Relaxed structures from a DFT study of the Σ29 (423)[11-2] symmetric tilt grain boundary in fcc Rh

They can include metastable forms and reference structures, such as a clean host or a free molecule. Learned potentials proposed many of the starting structures, and made any amorphous part.

One form of the boundary (Rh66), relaxed in r2SCAN:
66
Lattice="4.6548 0 0 1.5516 8.3556 0 0 0 23.8408" pbc="T T T"
Rh 3.486 4.968 0.213
Rh 1.171 3.689 0.576
Rh 3.5 2.378 0.917
Rh 1.161 1.083 1.286
Rh 5.042 8.142 1.674
Rh 2.716 6.849 1.991
Rh 5.033 5.558 2.343
Rh 2.706 4.252 2.7
Rh 5.067 2.96 3.012
Rh 2.713 1.66 3.386
Rh 0.39 0.345 3.82
Rh 4.237 7.507 4.152
Rh 1.996 6.097 4.421
Rh 4.221 4.74 4.793
Rh 4.276 2.273 5.329
Rh 1.926 3.533 5.272
Rh 5.052 6.451 6.348
Rh 2.702 7.711 6.406
Rh 3.445 0.563 6.885
Rh 1.22 1.919 7.256
Rh 3.461 3.33 7.526
Rh 1.166 4.523 7.857
Rh 3.489 5.838 8.292
Rh 5.843 7.137 8.666
Rh 1.93 0.074 8.978
Rh 4.257 1.38 9.335
Rh 1.94 2.671 9.687
Rh 4.266 3.964 10.004
Rh 1.936 5.261 10.392
Rh 4.276 6.555 10.761
Rh 1.946 7.867 11.102
Rh 2.711 0.79 11.465
Rh 0.388 2.089 11.799
Rh 2.72 3.387 12.133
Rh 5.036 4.667 12.497
Rh 2.706 5.978 12.837
Rh 5.046 7.273 13.206
Rh 1.165 0.213 13.594
Rh 3.491 1.507 13.911
Rh 1.174 2.798 14.263
Rh 3.5 4.103 14.62
Rh 1.139 5.396 14.932
Rh 3.494 6.696 15.306
Rh 5.816 8.011 15.741
Rh 1.969 0.848 16.072
Rh 4.211 2.259 16.342
Rh 1.985 3.615 16.713
Rh 4.28 4.823 17.192
Rh 1.93 6.082 17.25
Rh 3.504 0.645 18.326
Rh 1.154 1.904 18.269
Rh 2.761 7.793 18.805
Rh 4.987 6.437 19.177
Rh 2.745 5.026 19.447
Rh 5.04 3.833 19.778
Rh 2.718 2.518 20.212
Rh 0.363 1.218 20.586
Rh 4.276 8.281 20.899
Rh 1.95 6.975 21.255
Rh 4.267 5.684 21.607
Rh 1.94 4.391 21.924
Rh 4.27 3.095 22.312
Rh 1.931 1.8 22.681
Rh 4.26 0.489 23.022
Rh 3.496 7.565 23.385
Rh 1.164 6.267 23.719

One form of the boundary (Rh66), relaxed in r2SCAN:
66
Lattice="4.6548 0 0 1.5516 8.3556 0 0 0 23.8714" pbc="T T T"
Rh 5.434 5.871 0.049
Rh 3.103 4.583 0.465
Rh 0.787 3.3 0.752
Rh 3.094 1.997 1.073
Rh 0.773 0.702 1.48
Rh 4.668 7.731 1.815
Rh 2.337 6.449 2.191
Rh 4.668 5.186 2.597
Rh 2.277 3.92 2.962
Rh 4.602 2.669 3.123
Rh 2.419 1.218 3.482
Rh 6.142 8.104 4.009
Rh 3.853 7.045 4.244
Rh 5.399 4.376 5.194
Rh 0.751 1.748 5.271
Rh 3.094 2.937 5.332
Rh 3.064 5.46 6.012
Rh 5.448 6.83 6.274
Rh 3.108 8.09 6.671
Rh 3.849 1.02 7.114
Rh 1.581 2.354 7.516
Rh 3.898 3.653 7.748
Rh 1.521 4.934 8.065
Rh 3.874 6.217 8.465
Rh 1.551 7.514 8.8
Rh 2.319 0.458 9.203
Rh 4.651 1.764 9.557
Rh 2.338 3.079 9.903
Rh 4.64 4.347 10.24
Rh 2.311 5.639 10.572
Rh 4.651 6.942 10.9
Rh 2.309 8.227 11.299
Rh 3.089 1.182 11.654
Rh 0.773 2.485 11.985
Rh 3.104 3.772 12.401
Rh 5.42 5.055 12.687
Rh 3.113 6.358 13.008
Rh 5.434 7.654 13.416
Rh 1.538 0.625 13.751
Rh 3.869 1.906 14.127
Rh 1.539 3.17 14.532
Rh 3.929 4.435 14.898
Rh 1.604 5.686 15.059
Rh 3.788 7.138 15.418
Rh 0.064 0.252 15.945
Rh 2.354 1.31 16.18
Rh 0.807 3.98 17.129
Rh 5.456 6.607 17.207
Rh 3.112 5.418 17.267
Rh 3.142 2.896 17.948
Rh 0.758 1.525 18.21
Rh 3.099 0.265 18.606
Rh 2.357 7.336 19.05
Rh 4.626 6.002 19.452
Rh 2.309 4.703 19.684
Rh 4.686 3.421 20
Rh 2.332 2.139 20.4
Rh 4.656 0.841 20.736
Rh 3.887 7.898 21.138
Rh 1.555 6.592 21.492
Rh 3.868 5.276 21.839
Rh 1.566 4.009 22.175
Rh 3.895 2.717 22.508
Rh 1.555 1.414 22.836
Rh 3.897 0.129 23.234
Rh 3.118 7.174 23.59

One form of the boundary (Rh134), relaxed in r2SCAN:
134
Lattice="9.3096 0 0 -3.1032 8.3556 0 0 0 24.2218" pbc="T T T"
Rh -0.017 5.632 0.092
Rh 4.653 5.632 0.074
Rh 2.313 4.336 0.419
Rh 6.986 4.34 0.436
Rh -0.001 3.056 0.755
Rh 4.671 3.058 0.768
Rh 2.321 1.744 1.125
Rh 6.99 1.746 1.099
Rh -0.011 0.437 1.494
Rh 4.648 0.448 1.477
Rh 3.882 7.511 1.85
Rh -0.786 7.504 1.879
Rh 1.535 6.203 2.196
Rh 6.209 6.215 2.187
Rh 3.869 4.928 2.538
Rh -0.808 4.922 2.615
Rh 1.525 3.633 2.884
Rh 6.227 3.617 2.917
Rh -0.759 2.336 3.168
Rh 3.906 2.33 3.187
Rh 1.527 1.011 3.582
Rh 6.203 1.028 3.558
Rh 0.773 8.059 3.998
Rh 5.436 8.089 4.031
Rh 3.067 6.867 4.3
Rh -1.529 6.848 4.456
Rh 5.525 5.448 4.577
Rh 0.743 5.458 4.699
Rh 3.038 4.102 4.948
Rh 7.735 1.773 5.444
Rh 0.765 2.915 5.396
Rh 5.413 2.929 5.427
Rh 3.106 1.635 5.48
Rh -1.565 4.4 5.629
Rh 3.883 5.805 6.448
Rh 6.177 7.045 6.507
Rh 1.54 7.064 6.517
Rh -0.847 8.079 6.814
Rh 3.842 8.288 6.918
Rh 0.061 1.239 7.301
Rh 4.731 1.246 7.347
Rh 2.285 2.666 7.626
Rh 6.95 2.67 7.657
Rh -0.026 3.924 7.844
Rh 4.637 3.864 7.941
Rh 7.01 5.2 8.223
Rh 2.31 5.16 8.347
Rh 0.018 6.461 8.639
Rh 4.682 6.479 8.735
Rh -2.309 7.751 8.997
Rh 2.324 7.753 9.027
Rh 3.093 0.71 9.341
Rh 7.759 0.721 9.378
Rh 0.767 2.012 9.716
Rh 5.431 2.004 9.772
Rh 3.098 3.3 10.076
Rh 7.768 3.316 10.067
Rh 0.755 4.589 10.401
Rh 5.442 4.595 10.397
Rh -1.541 5.887 10.772
Rh 3.101 5.89 10.813
Rh 0.78 7.195 11.127
Rh 5.455 7.195 11.15
Rh 1.561 0.146 11.457
Rh 6.223 0.131 11.496
Rh 3.88 1.431 11.86
Rh 8.534 1.423 11.856
Rh 1.554 2.723 12.185
Rh 6.223 2.724 12.203
Rh -0.78 4.016 12.547
Rh 3.894 4.019 12.53
Rh 1.536 5.298 12.879
Rh 6.208 5.3 12.866
Rh -0.784 6.61 13.209
Rh 3.886 6.612 13.235
Rh 1.558 7.908 13.588
Rh 6.217 7.918 13.605
Rh 2.324 0.845 13.96
Rh 6.992 0.852 13.99
Rh -0.003 2.14 14.298
Rh 4.671 2.152 14.307
Rh 2.337 3.428 14.649
Rh 7.014 3.434 14.726
Rh -0.021 4.738 15.028
Rh 4.681 4.723 14.995
Rh 2.3 6.026 15.298
Rh 6.965 6.019 15.279
Rh 0.003 7.328 15.669
Rh 4.679 7.344 15.693
Rh 0.771 0.266 16.142
Rh 5.434 0.297 16.109
Rh 3.139 1.488 16.411
Rh 7.735 1.507 16.567
Rh 0.681 2.908 16.688
Rh 5.463 2.898 16.81
Rh 3.168 4.254 17.059
Rh 0.794 5.427 17.538
Rh 5.442 5.44 17.507
Rh -1.528 6.583 17.555
Rh 3.101 6.721 17.591
Rh 7.771 3.955 17.74
Rh 0.03 1.311 18.618
Rh 4.667 1.291 18.628
Rh 2.324 2.551 18.559
Rh 7.054 0.277 18.925
Rh 2.365 0.067 19.028
Rh 6.145 7.116 19.412
Rh 1.476 7.11 19.458
Rh 3.921 5.689 19.737
Rh -0.744 5.685 19.768
Rh 6.232 4.431 19.955
Rh 1.569 4.492 20.052
Rh -0.803 3.155 20.334
Rh 3.896 3.195 20.458
Rh 1.524 1.876 20.846
Rh 6.189 1.894 20.75
Rh 3.882 0.603 21.138
Rh 8.515 0.605 21.108
Rh -1.553 7.634 21.489
Rh 3.114 7.645 21.452
Rh 5.439 6.344 21.827
Rh 0.775 6.351 21.883
Rh -1.562 5.04 22.178
Rh 3.108 5.056 22.187
Rh 0.765 3.76 22.508
Rh 5.452 3.766 22.512
Rh 3.106 2.466 22.924
Rh 7.747 2.468 22.883
Rh 5.426 1.161 23.238
Rh 0.752 1.16 23.261
Rh -0.017 8.224 23.607
Rh 4.646 8.21 23.568
Rh -2.328 6.932 23.966
Rh 2.327 6.925 23.971

The cleaved cell (Rh66, net moment 4.3 μB), relaxed in r2SCAN with forces of up to 0.11 eV/Å left:
66
Lattice="4.6548 0 0 1.5516 8.3556 0 0 0 36.8408" pbc="T T F"
Rh 5.059 6.501 6.966
Rh 2.729 7.738 7.271
Rh 3.497 0.661 7.594
Rh 1.167 1.955 7.933
Rh 3.487 3.222 8.26
Rh 1.163 4.523 8.548
Rh 3.476 5.802 8.9
Rh 5.823 7.127 9.308
Rh 1.952 0.09 9.672
Rh 4.268 1.392 10.026
Rh 1.938 2.692 10.355
Rh 4.273 3.985 10.681
Rh 1.95 5.28 11.044
Rh 4.282 6.566 11.407
Rh 1.953 7.867 11.735
Rh 2.716 0.794 12.118
Rh 0.394 2.084 12.466
Rh 2.719 3.388 12.793
Rh 5.035 4.666 13.151
Rh 2.707 5.976 13.499
Rh 5.047 7.271 13.863
Rh 1.166 0.213 14.255
Rh 3.491 1.507 14.579
Rh 1.174 2.795 14.928
Rh 3.496 4.104 15.281
Rh 1.136 5.396 15.59
Rh 3.491 6.694 15.966
Rh 5.811 8.01 16.389
Rh 1.967 0.844 16.738
Rh 4.21 2.259 17.005
Rh 1.986 3.619 17.375
Rh 4.281 4.825 17.852
Rh 1.929 6.088 17.908
Rh 1.153 1.91 18.933
Rh 3.505 0.648 18.989
Rh 2.761 7.796 19.465
Rh 4.986 6.436 19.836
Rh 2.743 5.022 20.103
Rh 5.035 3.832 20.452
Rh 2.715 2.517 20.875
Rh 0.361 1.218 21.251
Rh 4.272 8.282 21.56
Rh 1.95 6.973 21.913
Rh 4.267 5.684 22.262
Rh 1.942 4.39 22.585
Rh 4.271 3.093 22.978
Rh 1.931 1.799 23.342
Rh 4.26 0.488 23.69
Rh 3.495 7.566 24.048
Rh 1.169 6.262 24.375
Rh 3.492 4.971 24.723
Rh 1.177 3.689 25.105
Rh 3.506 2.388 25.434
Rh 1.174 1.102 25.797
Rh 5.048 8.163 26.16
Rh 2.714 6.87 26.486
Rh 5.044 5.57 26.815
Rh 2.728 4.268 27.169
Rh 5.047 2.949 27.532
Rh 2.7 1.625 27.94
Rh 0.388 0.345 28.293
Rh 4.262 7.399 28.581
Rh 1.943 6.133 28.907
Rh 4.272 4.839 29.246
Rh 1.953 3.56 29.57
Rh 4.283 2.323 29.875
